Relaxed structures from a DFT study of interstitial H near the interface of amorphous HfO2 on amorphous InGa3Zn2O8

They can include metastable forms and reference structures, such as a clean host or a free molecule. Learned potentials proposed many of the starting structures, and made any amorphous part.

A periodic cell (Ga30HHf40In10O160Zn20, charge -1), relaxed in r2SCAN:
261
Lattice="11 0 0 0 11 0 0 0 25.96" pbc="T T T"
Ga 0.853 4.841 0.167
O 0.63 1.333 0.387
Ga 1.776 9.39 0.54
O 4.322 0.086 0.664
O 4.483 5.96 0.732
O 0.482 8.088 0.842
O 10.266 5.835 0.927
O 3.431 8.548 0.891
Zn 4.705 2.022 1.032
In 9.726 2.43 1.072
H 4.212 3.681 1.076
O 7.692 9.974 1.327
Zn 7.268 0.843 1.695
O 1.823 5.495 1.655
O 7.128 5.782 1.68
Zn 7.017 7.923 1.752
In 9.768 9.789 1.826
Zn 5.59 4.511 1.98
O 1.01 10.358 1.959
O 6.325 2.53 2.111
Ga 4.473 9.809 2.078
Ga 1.349 1.273 2.168
O 3.084 1.913 2.327
Ga 0.502 6.749 2.253
O 8.947 7.744 2.319
O 0.574 3.029 2.369
In 3.454 6.797 2.446
O 9.374 0.846 2.466
Ga 8.857 5.606 2.509
O 8.925 3.725 2.555
Zn 2.679 3.809 2.661
O 5.218 8.082 2.858
O 5.73 0.021 3.02
O 1.692 7.828 3.156
O 4.236 4.937 3.401
O 10.565 5.803 3.55
O 3.322 10.098 3.508
Zn 7.542 2.894 3.598
Ga 1.481 9.631 3.74
Zn 4.02 0.94 3.773
Ga 0.151 4.065 3.859
O 10.27 9.595 3.983
O 1.13 0.71 4.111
O 8.145 6.017 4.283
In 10.055 0.775 4.503
O 1.887 4.26 4.546
In 9.024 7.917 4.48
Ga 6.728 10.614 4.477
Ga 5.41 7.858 4.708
O 7.074 8.851 4.732
O 3.453 6.914 4.898
O 8.009 0.926 4.954
O 10.234 2.958 5.026
O 6.606 3.517 5.117
Ga 3.44 5.058 5.152
O 3.671 1.915 5.338
Ga 7.182 5.169 5.546
O 1.581 9.297 5.61
O 5.87 6.418 5.729
O 5.859 0.214 5.996
In 1.868 1.216 6.037
Ga 2.739 8.027 6.15
Zn 5.041 2.898 6.177
O 4.555 8.681 6.372
O 9.703 7.882 6.456
O 10.778 0.308 6.575
Zn 10.971 9.305 6.687
Ga 7.428 1.096 6.763
Ga 10.426 3.393 6.79
O 4.049 4.524 6.843
Ga 4.72 10.372 7.128
O 1.025 2.636 7.326
O 10.516 5.134 7.306
O 7.915 5.179 7.273
Zn 5.64 7.23 7.417
O 3.004 10.985 7.412
O 6.29 2.31 7.583
O 9.068 2.312 7.566
Ga 9.1 6.599 7.621
O 2.022 7.419 7.733
O 8.28 10.755 7.811
Ga 9.897 0.634 8.213
Zn 0.916 5.869 8.282
O 7.385 7.633 8.25
O 5.745 10.385 8.645
In 7.676 3.594 8.669
O 0.377 9.796 8.671
Ga 4.193 4.656 8.772
O 4.535 6.642 8.895
Ga 7.428 9.409 8.87
Ga 2.175 10.312 8.915
Zn 1.756 2.649 9.022
Zn 5.447 1.527 9.186
O 3.754 2.86 9.155
O 10.186 6.891 9.213
Ga 2.84 7.373 9.465
O 5.999 4.608 9.595
O 2.357 5.451 9.607
O 3.441 9.161 9.606
O 1.935 0.764 9.974
O 9.896 1.002 10.045
Ga 10.705 8.675 10.021
O 7.166 2.035 10.085
O 8.936 9.318 10.142
In 6.316 6.631 10.192
O 8.857 4.15 10.44
O 6.42 8.822 10.501
O 1.32 7.819 10.613
Ga 9.548 5.861 10.68
Ga 4.861 9.888 10.674
O 4.829 0.712 10.8
O 1.128 3.133 10.766
Ga 8.294 0.921 11.019
Zn 0.476 0.441 11.144
In 3.291 1.994 11.214
O 8.139 6.843 11.197
Ga 1.838 4.796 11.421
Zn 7.197 3.465 11.534
O 3.537 4.021 11.702
O 10.97 5.318 11.691
Ga 7.949 8.791 11.7
O 5.065 6.688 11.871
O 0.082 9.603 11.867
In 10.251 3.145 12.019
O 7.685 10.67 12.218
O 4.522 9.38 12.396
O 8.325 2.102 12.501
Ga 4.725 5.067 12.537
Ga 1.131 8.039 12.502
O 10.949 1.29 12.812
O 2.109 6.32 12.827
O 2.778 0.926 12.924
O 6.243 4.143 12.97
Zn 5.687 8.061 13.196
O 1.275 3.716 13.33
O 10.583 7.403 13.408
O 7.593 8.232 13.393
Zn 10.366 10.408 13.472
Zn 3.451 10.222 13.636
O 9.7 4.2 13.813
Hf 0.249 5.518 13.877
Hf 7.399 0.803 14.086
Hf 1.527 1.927 14.102
O 2.101 8.621 14.062
O 4.31 5.246 14.388
Zn 8.915 7.429 14.546
O 5.708 2.033 14.695
Hf 3.178 6.928 14.717
O 8.921 10.68 14.73
Hf 5.771 4.028 15.042
O 4.918 7.945 14.974
O 0.554 10.842 15.047
O 8.435 2.136 15.335
O 6.118 10.615 15.26
O 1.665 5.668 15.371
O 2.99 2.417 15.493
O 3.309 10.564 15.532
O 7.361 5.062 15.59
O 10.08 5.949 15.619
O 0.33 2.261 15.727
Hf 9.165 4.067 15.824
Hf 9.929 0.864 16.099
Hf 4.591 0.995 16.106
O 7.951 7.884 16.163
Hf 1.562 9.479 16.162
Hf 6.165 8.866 16.43
O 2.699 7.684 16.606
O 10.994 8.12 16.695
O 5.414 3.962 17.024
Hf 1.82 3.012 17.143
O 10.973 4.144 17.079
Hf 0.697 6.226 17.09
O 10.138 10.392 17.478
O 5.941 1.212 17.587
O 5.483 7.184 17.555
O 8.454 4.284 17.726
Hf 9.137 8.506 17.741
Hf 6.864 5.629 17.812
O 9.516 1.848 17.866
O 3.497 1.904 17.883
O 4.943 9.709 17.921
O 7.5 9.718 17.886
O 2.144 10.121 17.891
O 2.201 4.843 18.012
Hf 3.693 8.081 18.445
O 1.045 1.784 18.527
O 8.245 6.862 18.685
Hf 5.275 2.849 18.796
Hf 10.068 3.662 18.915
O 10.76 5.79 18.911
O 1.665 7.531 18.985
Hf 10.082 0.425 19.237
Hf 6.417 10.964 19.213
Hf 2.692 0.519 19.317
O 6.13 4.749 19.434
O 10.142 8.468 19.538
O 6.938 2.103 19.739
O 3.847 6.46 19.688
Hf 1.783 5.637 19.926
O 4.643 0.946 19.957
O 3.256 9.443 20.085
O 8.373 10.82 20.107
O 0.782 10.816 20.188
O 0.747 3.905 20.307
O 8.886 4.555 20.285
O 9.89 2.088 20.421
O 4.224 3.466 20.454
Hf 9.467 6.535 20.461
Hf 0.976 8.793 20.52
O 6.141 9.778 20.925
O 2.389 1.634 21.109
Hf 7.56 3.311 21.231
Hf 4.72 5.35 21.24
O 0.414 6.81 21.264
O 8.045 7.713 21.311
Hf 0.572 2.276 21.513
O 2.647 5.596 21.75
Hf 8.102 9.655 21.806
Hf 4.366 9.095 21.875
O 10.277 9.472 21.934
Hf 4.213 2.062 22.041
O 6.629 4.944 21.997
O 5.277 7.217 22.043
O 2.284 8.454 22.14
O 6.239 2.143 22.424
O 4.224 0.013 22.517
O 9.139 5.781 22.5
O 8.717 2.841 22.827
O 4.228 4.005 22.947
Hf 7.238 6.714 22.971
O 0.494 3.47 23.094
Hf 1.645 6.776 23.094
O 0.434 0.941 23.208
O 7.186 8.748 23.474
O 8.68 10.794 23.471
Hf 10.672 10.162 23.743
Hf 9.703 4.357 23.802
O 3.181 1.742 24.031
O 0.351 8.222 23.981
O 4.24 8.983 23.996
Hf 7.181 2.166 24.323
O 3.114 6.376 24.384
O 0.292 5.798 24.486
O 5.803 5.97 24.486
O 6.093 0.305 24.63
Hf 3.952 10.903 24.578
Hf 1.273 2.168 24.671
O 8.423 6.679 24.771
Hf 4.185 4.455 24.885
O 8.114 3.921 24.999
O 1.906 10.348 24.952
O 5.582 3.003 25.191
Hf 7.508 9.979 25.155
Hf 4.63 7.49 25.323
O 2.285 3.854 25.384
Hf 10.181 7.36 25.386
O 10.676 3.482 25.497
O 9.605 9.429 25.491
O 8.245 1.252 25.847
Zn 7.241 5.429 25.78
O 6.266 8.448 25.957

A periodic cell (Ga30HHf40In10O160Zn20, net moment 1 μB), relaxed in r2SCAN:
261
Lattice="11 0 0 0 11 0 0 0 25.96" pbc="T T T"
O 6.277 8.387 0.003
Ga 0.865 4.84 0.181
O 0.635 1.333 0.383
Ga 1.796 9.364 0.546
O 4.303 0.029 0.66
O 4.509 5.813 0.754
O 0.513 8.062 0.822
O 10.268 5.828 0.944
O 3.443 8.483 0.903
Zn 4.736 1.954 0.997
In 9.735 2.432 1.087
H 4.096 3.826 1.228
O 7.682 9.963 1.319
Zn 7.268 0.849 1.699
O 1.833 5.502 1.67
O 7.166 5.829 1.704
Zn 7.058 7.952 1.779
In 9.771 9.802 1.823
O 1.024 10.358 1.944
Ga 1.379 1.28 2.146
O 6.258 2.59 2.135
Zn 5.704 4.55 2.098
Ga 4.493 9.788 2.081
O 3.137 1.964 2.247
Ga 0.504 6.762 2.258
O 9.004 7.77 2.327
O 0.594 3.031 2.379
O 9.346 0.852 2.47
Ga 8.887 5.6 2.524
In 3.459 6.783 2.472
O 8.904 3.714 2.557
Zn 2.666 3.831 2.699
O 5.226 8.082 2.861
O 5.757 0.046 2.997
O 1.696 7.845 3.157
O 4.257 4.931 3.414
O 3.334 10.135 3.484
Zn 7.571 2.845 3.636
O 10.584 5.795 3.557
Zn 4.048 0.966 3.748
Ga 1.49 9.649 3.735
Ga 0.168 4.066 3.879
O 10.294 9.625 3.982
O 1.161 0.74 4.079
O 8.163 6.038 4.283
In 10.077 0.786 4.505
O 1.908 4.267 4.548
In 9.053 7.935 4.486
Ga 6.746 10.638 4.469
Ga 5.438 7.878 4.715
O 7.098 8.874 4.703
O 8.014 0.972 4.933
O 3.455 6.911 4.889
O 10.241 2.963 5.029
O 6.593 3.548 5.092
Ga 3.459 5.063 5.18
O 3.677 1.95 5.295
Ga 7.2 5.182 5.545
O 1.608 9.322 5.601
O 5.881 6.429 5.721
O 5.869 0.231 5.979
In 1.891 1.225 6.03
Ga 2.752 8.036 6.141
Zn 5.054 2.9 6.175
O 4.572 8.69 6.352
O 9.73 7.892 6.453
O 10.803 0.321 6.558
Zn 0 9.313 6.688
Ga 7.447 1.106 6.766
Ga 10.439 3.397 6.799
O 4.067 4.526 6.851
Ga 4.739 10.379 7.121
O 1.048 2.647 7.316
O 10.531 5.144 7.296
O 7.931 5.185 7.267
O 3.027 0.004 7.404
Zn 5.653 7.228 7.418
O 6.305 2.321 7.573
O 9.082 2.312 7.564
Ga 9.113 6.61 7.619
O 2.032 7.433 7.722
O 8.307 10.752 7.781
Ga 9.92 0.63 8.21
O 7.401 7.642 8.233
Zn 0.923 5.882 8.283
O 5.774 10.402 8.624
In 7.688 3.603 8.67
O 0.387 9.819 8.662
Ga 4.201 4.662 8.786
O 4.545 6.651 8.89
Ga 7.443 9.416 8.857
Ga 2.193 10.329 8.909
Zn 1.765 2.657 9.021
Zn 5.459 1.534 9.18
O 3.765 2.863 9.15
O 10.199 6.903 9.208
Ga 2.851 7.387 9.458
O 6.009 4.617 9.593
O 2.366 5.462 9.601
O 3.461 9.173 9.584
O 1.945 0.774 9.972
O 9.908 1.009 10.04
Ga 10.715 8.692 10.016
O 7.177 2.041 10.077
O 8.943 9.332 10.13
In 6.325 6.64 10.192
O 8.864 4.161 10.436
O 6.426 8.83 10.487
O 1.335 7.84 10.602
Ga 9.556 5.872 10.675
Ga 4.869 9.891 10.677
O 4.839 0.714 10.79
O 1.131 3.143 10.761
Ga 8.303 0.927 11.012
Zn 0.487 0.452 11.146
In 3.307 2 11.21
O 8.15 6.858 11.188
Ga 1.842 4.806 11.416
Zn 7.207 3.47 11.533
O 3.543 4.03 11.687
O 10.976 5.329 11.686
Ga 7.954 8.802 11.691
O 5.071 6.697 11.865
O 0.083 9.611 11.857
In 10.259 3.149 12.012
O 7.692 10.677 12.212
O 4.522 9.382 12.394
O 8.335 2.106 12.496
Ga 4.73 5.074 12.524
Ga 1.136 8.049 12.495
O 10.962 1.297 12.818
O 2.11 6.331 12.82
O 2.794 0.939 12.924
O 6.241 4.141 12.964
Zn 5.69 8.065 13.194
O 1.282 3.728 13.328
O 10.587 7.416 13.403
O 7.594 8.242 13.385
Zn 10.363 10.411 13.466
Zn 3.455 10.229 13.635
O 9.704 4.203 13.805
Hf 0.246 5.528 13.868
Hf 7.405 0.809 14.08
Hf 1.544 1.944 14.098
O 2.104 8.629 14.059
O 4.3 5.249 14.373
Zn 8.918 7.449 14.539
O 5.716 2.031 14.69
Hf 3.176 6.931 14.708
O 8.916 10.68 14.731
Hf 5.749 4.025 15.031
O 4.914 7.952 14.97
O 0.533 10.815 15.047
O 8.451 2.141 15.331
O 6.117 10.621 15.264
O 1.658 5.675 15.364
O 3.011 2.439 15.493
O 3.301 10.578 15.531
O 7.336 5.071 15.582
O 10.07 5.959 15.611
O 0.37 2.221 15.746
Hf 9.139 4.086 15.805
Hf 9.931 0.858 16.101
Hf 4.594 0.999 16.104
Hf 1.56 9.472 16.148
O 7.944 7.885 16.16
Hf 6.162 8.87 16.423
O 2.692 7.68 16.599
O 10.988 8.12 16.697
O 5.406 3.947 17.013
Hf 1.819 3.002 17.144
O 10.956 4.134 17.059
Hf 0.685 6.221 17.078
O 5.47 7.191 17.544
O 10.12 10.392 17.492
O 5.94 1.21 17.601
O 8.436 4.28 17.713
Hf 9.132 8.503 17.738
Hf 6.85 5.639 17.789
O 9.507 1.842 17.877
O 3.49 1.886 17.885
O 4.94 9.716 17.927
O 7.492 9.712 17.893
O 2.146 10.102 17.89
O 2.184 4.836 18.01
Hf 3.679 8.09 18.429
O 1.036 1.788 18.548
O 8.234 6.856 18.679
Hf 5.273 2.851 18.786
Hf 10.049 3.656 18.896
O 10.748 5.777 18.904
O 1.649 7.523 18.982
Hf 10.062 0.424 19.247
Hf 6.401 10.945 19.21
Hf 2.667 0.509 19.31
O 6.07 4.781 19.405
O 10.13 8.449 19.541
O 3.834 6.47 19.671
O 6.915 2.104 19.776
Hf 1.775 5.628 19.917
O 4.623 0.937 19.984
O 3.246 9.429 20.09
O 8.353 10.813 20.118
O 0.766 10.798 20.175
O 0.724 3.906 20.316
O 8.851 4.537 20.262
O 4.185 3.449 20.418
Hf 9.458 6.511 20.442
O 9.85 2.091 20.451
Hf 0.964 8.78 20.51
O 6.13 9.75 20.925
O 2.357 1.613 21.122
Hf 4.741 5.332 21.162
Hf 7.608 3.258 21.269
O 0.404 6.797 21.266
O 8.044 7.69 21.313
Hf 0.55 2.292 21.521
O 2.655 5.593 21.739
Hf 8.09 9.633 21.804
Hf 4.361 9.052 21.86
O 10.258 9.473 21.929
Hf 4.21 2.007 21.982
O 6.635 4.905 21.971
O 5.285 7.183 22.02
O 2.276 8.441 22.148
O 6.228 2.135 22.478
O 9.135 5.728 22.477
O 4.221 10.969 22.515
O 8.708 2.807 22.913
O 4.237 3.971 22.883
Hf 7.232 6.677 22.945
O 0.474 3.473 23.117
Hf 1.627 6.762 23.071
O 0.421 0.931 23.221
O 7.185 8.709 23.483
O 8.659 10.767 23.486
Hf 10.651 10.151 23.736
Hf 9.663 4.371 23.854
O 3.167 1.721 24.012
O 0.323 8.205 23.965
O 4.265 8.936 24.01
Hf 7.127 2.179 24.376
O 3.103 6.355 24.394
O 0.304 5.788 24.505
O 5.782 5.951 24.471
Hf 3.93 10.876 24.559
O 6.077 0.301 24.666
Hf 1.265 2.167 24.66
O 8.453 6.602 24.742
Hf 4.15 4.47 24.756
O 8.035 3.927 25.032
O 1.921 10.31 24.953
Hf 7.49 9.948 25.147
O 5.452 2.987 25.336
Hf 4.621 7.466 25.343
O 2.316 3.831 25.429
Hf 10.182 7.352 25.39
O 10.67 3.489 25.518
O 9.594 9.414 25.503
Zn 7.204 5.468 25.802
O 8.217 1.276 25.878

A periodic cell (Ga30HHf40In10O160Zn20, net moment 1 μB), relaxed in r2SCAN:
261
Lattice="11 0 0 0 11 0 0 0 25.96" pbc="T T T"
O 6.254 8.344 0.029
Ga 0.847 4.816 0.185
O 0.625 1.315 0.343
Ga 1.827 9.336 0.556
O 4.293 10.993 0.645
O 4.296 5.692 0.685
O 0.535 8.035 0.781
H 3.34 5.546 0.873
O 10.289 5.807 0.944
Zn 4.82 1.913 1.003
O 3.46 8.418 0.953
In 9.721 2.413 1.06
O 7.688 9.937 1.321
O 1.886 5.521 1.649
Zn 7.288 0.826 1.705
O 7.084 5.764 1.782
Zn 7.067 7.933 1.785
In 9.784 9.813 1.797
O 1.036 10.365 1.912
Ga 1.417 1.287 2.086
Ga 4.501 9.771 2.07
O 3.175 2.023 2.153
O 6.321 2.529 2.183
Ga 0.524 6.767 2.226
O 0.602 3.036 2.32
O 9.018 7.743 2.282
O 9.333 0.867 2.485
Ga 8.884 5.638 2.511
O 8.99 3.745 2.575
Zn 2.602 3.807 2.729
Zn 5.899 4.402 2.698
In 3.448 6.871 2.793
O 5.25 8.083 2.938
O 5.756 0.013 2.978
O 1.648 7.893 3.162
O 4.158 4.905 3.429
O 3.328 10.149 3.45
O 10.608 5.824 3.546
Zn 4.051 0.985 3.685
Zn 7.8 2.728 3.716
Ga 1.484 9.701 3.742
Ga 0.064 4.037 3.82
O 10.346 9.638 3.936
O 1.194 0.776 4.042
O 8.183 6.096 4.275
Ga 6.788 10.707 4.439
In 10.12 0.767 4.527
In 9.19 7.922 4.472
O 1.801 4.121 4.574
O 7.267 8.967 4.683
O 6.504 3.716 4.788
Ga 5.667 8.014 4.758
O 8.036 1.043 4.938
O 10.143 2.97 5.015
O 3.216 6.755 4.992
O 3.725 1.996 5.227
Ga 3.309 4.937 5.249
Ga 7.2 5.233 5.516
O 1.629 9.347 5.603
O 5.856 6.47 5.67
O 5.904 0.224 5.965
In 1.942 1.277 6.007
Zn 5.129 2.93 6.088
Ga 2.733 8.029 6.164
O 4.58 8.689 6.283
O 9.776 7.897 6.461
O 10.841 0.34 6.556
Zn 0.039 9.324 6.724
Ga 7.475 1.074 6.803
Ga 10.448 3.402 6.787
O 4.099 4.49 6.859
Ga 4.75 10.373 7.093
O 7.91 5.181 7.223
O 1.087 2.702 7.28
O 10.513 5.151 7.3
O 3.051 0.029 7.393
Zn 5.621 7.189 7.409
O 6.344 2.364 7.496
O 9.114 2.307 7.583
Ga 9.11 6.614 7.609
O 2.004 7.484 7.763
O 8.351 10.73 7.779
Ga 9.958 0.622 8.231
O 7.39 7.634 8.204
Zn 0.904 5.905 8.292
O 5.801 10.428 8.584
In 7.709 3.611 8.659
O 0.382 9.857 8.681
Ga 4.195 4.64 8.796
Ga 7.445 9.406 8.846
O 4.532 6.636 8.887
Ga 2.209 10.342 8.898
Zn 1.746 2.648 9.017
Zn 5.449 1.54 9.134
O 3.765 2.839 9.15
O 10.192 6.912 9.211
Ga 2.846 7.391 9.478
O 6.011 4.603 9.601
O 2.355 5.461 9.602
O 3.475 9.181 9.577
O 1.946 0.777 9.976
O 7.168 2.03 10.033
Ga 10.711 8.702 10.023
O 9.902 1.016 10.067
O 8.932 9.331 10.132
In 6.315 6.635 10.189
O 8.852 4.163 10.44
O 6.413 8.828 10.471
O 1.334 7.853 10.614
Ga 9.545 5.877 10.672
Ga 4.866 9.893 10.688
O 4.86 0.713 10.775
O 1.103 3.139 10.752
Ga 8.276 0.917 11
Zn 0.489 0.458 11.159
In 3.322 1.989 11.202
O 8.135 6.859 11.189
Ga 1.823 4.795 11.407
Zn 7.163 3.462 11.499
O 3.53 4.026 11.672
O 10.964 5.332 11.685
Ga 7.938 8.798 11.688
O 5.054 6.699 11.86
O 0.074 9.618 11.865
In 10.227 3.137 11.988
O 7.672 10.671 12.21
O 4.513 9.385 12.402
O 8.291 2.103 12.483
Ga 4.711 5.074 12.513
Ga 1.123 8.053 12.501
O 10.948 1.305 12.835
O 2.098 6.336 12.825
O 2.786 0.942 12.921
O 6.217 4.132 12.954
Zn 5.675 8.059 13.194
O 1.289 3.742 13.318
O 10.574 7.417 13.409
O 7.577 8.241 13.385
Zn 10.338 10.412 13.463
Zn 3.438 10.229 13.637
O 9.702 4.184 13.799
Hf 0.231 5.524 13.858
Hf 7.39 0.806 14.07
Hf 1.54 1.965 14.082
O 2.093 8.629 14.067
O 4.28 5.242 14.364
Zn 8.905 7.454 14.533
O 5.704 2.022 14.683
Hf 3.158 6.919 14.702
O 8.891 10.673 14.733
Hf 5.727 4.016 15.015
O 4.896 7.943 14.97
O 0.494 10.777 15.055
O 8.446 2.135 15.325
O 6.096 10.614 15.263
O 1.639 5.664 15.359
O 3.013 2.448 15.488
O 3.278 10.582 15.534
O 7.313 5.065 15.57
O 10.051 5.953 15.604
O 0.383 2.186 15.749
Hf 9.115 4.085 15.789
Hf 9.917 0.844 16.098
Hf 4.581 0.992 16.096
Hf 1.543 9.455 16.138
O 7.923 7.871 16.158
Hf 6.144 8.862 16.415
O 2.672 7.662 16.597
O 10.968 8.11 16.699
O 5.395 3.938 17.005
O 10.936 4.114 17.045
Hf 1.808 2.988 17.138
Hf 0.662 6.207 17.067
O 5.449 7.183 17.538
O 10.089 10.381 17.499
O 5.928 1.194 17.601
O 8.415 4.271 17.704
Hf 9.113 8.49 17.734
Hf 6.829 5.635 17.774
O 9.491 1.828 17.88
O 3.477 1.868 17.878
O 4.923 9.707 17.93
O 7.471 9.697 17.894
O 2.133 10.077 17.89
O 2.165 4.825 18.004
Hf 3.656 8.085 18.419
O 1.023 1.773 18.548
O 8.211 6.844 18.677
Hf 5.264 2.842 18.77
Hf 10.024 3.644 18.883
O 10.724 5.762 18.893
O 1.627 7.509 18.979
Hf 6.378 10.923 19.206
Hf 10.032 0.41 19.251
Hf 2.639 0.493 19.298
O 6.049 4.78 19.397
O 10.104 8.433 19.543
O 3.82 6.475 19.671
O 6.894 2.092 19.779
Hf 1.755 5.614 19.905
O 4.602 0.918 19.985
O 3.224 9.413 20.091
O 8.325 10.793 20.124
O 0.742 10.78 20.166
O 0.699 3.893 20.305
O 8.827 4.522 20.257
O 4.159 3.434 20.383
Hf 9.433 6.495 20.434
O 9.819 2.08 20.459
Hf 0.944 8.763 20.502
O 6.108 9.721 20.932
O 2.333 1.598 21.117
Hf 4.733 5.315 21.134
Hf 7.604 3.233 21.272
O 0.381 6.78 21.255
O 8.014 7.66 21.324
Hf 0.528 2.29 21.515
O 2.636 5.571 21.723
Hf 8.068 9.604 21.804
Hf 4.201 1.973 21.936
Hf 4.335 9.021 21.853
O 10.231 9.466 21.919
O 6.622 4.88 21.976
O 5.268 7.15 22.051
O 2.254 8.422 22.148
O 6.215 2.106 22.48
O 9.118 5.711 22.473
O 4.191 10.939 22.505
O 4.233 3.94 22.822
O 8.683 2.802 22.936
Hf 7.221 6.639 22.964
O 0.448 3.471 23.111
Hf 1.599 6.736 23.055
O 0.414 0.916 23.219
O 7.203 8.661 23.515
O 8.634 10.745 23.484
Hf 10.629 10.136 23.725
Hf 9.622 4.375 23.882
O 0.278 8.18 23.939
O 3.163 1.726 24
O 4.264 8.919 24.015
Hf 7.112 2.146 24.376
O 3.095 6.338 24.356
O 0.293 5.772 24.506
O 5.761 5.906 24.54
Hf 3.91 10.874 24.548
Hf 1.255 2.175 24.635
O 6.062 0.276 24.662
Hf 4.149 4.412 24.688
O 8.449 6.476 24.771
O 1.937 10.262 24.949
O 8.025 3.863 25.088
Hf 7.476 9.928 25.155
Hf 4.584 7.461 25.329
O 5.427 2.969 25.363
O 2.324 3.828 25.448
Hf 10.163 7.334 25.383
O 10.662 3.474 25.507
O 9.578 9.389 25.495
O 8.217 1.221 25.86
Zn 7.152 5.365 25.885
